Relaxed crystal structures

Co2WN3 (Imm2), relaxed in r2SCAN:
{"group": "Imm2", "cell": {"a": 3.25, "b": 9.336, "c": 4.477}, "sites": [["W", "2a", 0, 0, 0], ["Co", "4d", 0, 0.3315, -0.0176], ["N", "2b", 0, 0.5, 0.2625], ["N", "4d", 0, 0.1616, 0.2435]]}

Co3WN4 (Pmn21), relaxed in r2SCAN:
{"group": "Pmn2_1", "cell": {"a": 6.383, "b": 5.476, "c": 5.278}, "sites": [["W", "2a", 0, 0.8303, 0], ["Co", "2a", 0, 0.1623, 0.4995], ["Co", "4b", 0.25, 0.3325, 1.0024], ["N", "2a", 0, 0.83, 0.3564], ["N", "2a", 0, 0.1539, 0.8808], ["N", "4b", 0.257, 0.3286, 0.3808]]}

Co3SiN4 (Pmn21), relaxed in r2SCAN:
{"group": "Pmn2_1", "cell": {"a": 6.115, "b": 5.307, "c": 5.037}, "sites": [["Si", "2a", 0, 0.8334, 0], ["Co", "2a", 0, 0.1672, 0.5017], ["Co", "4b", 0.2526, 0.3343, 0.9999], ["N", "2a", 0, 0.8319, 0.3486], ["N", "2a", 0, 0.1452, 0.891], ["N", "4b", 0.2687, 0.3228, 0.3841]]}

CoPtN (P4/mmm), relaxed in r2SCAN:
{"group": "P4/mmm", "cell": {"a": 3.153, "c": 3.553}, "sites": [["Pt", "1a", 0, 0, 0], ["Co", "1d", 0.5, 0.5, 0.5], ["N", "1c", 0.5, 0.5, 0]]}

CoN (P42/mnm), relaxed in r2SCAN:
{"group": "P4_2/mnm", "cell": {"a": 5.33, "c": 2.916}, "sites": [["Co", "4g", 0.3314, 0.6686, 0], ["N", "4f", 0.3154, 0.3154, 0]]}

CoN2 (Pnnm), relaxed in r2SCAN:
{"group": "Pnnm", "cell": {"a": 3.743, "b": 4.577, "c": 2.665}, "sites": [["Co", "2a", 0, 0, 0], ["N", "4g", 0.1346, 0.409, 0]]}

NiN2 (Pnnm), relaxed in r2SCAN:
{"group": "Pnnm", "cell": {"a": 3.704, "b": 4.59, "c": 2.844}, "sites": [["Ni", "2a", 0, 0, 0], ["N", "4g", 0.1352, 0.4152, 0]]}
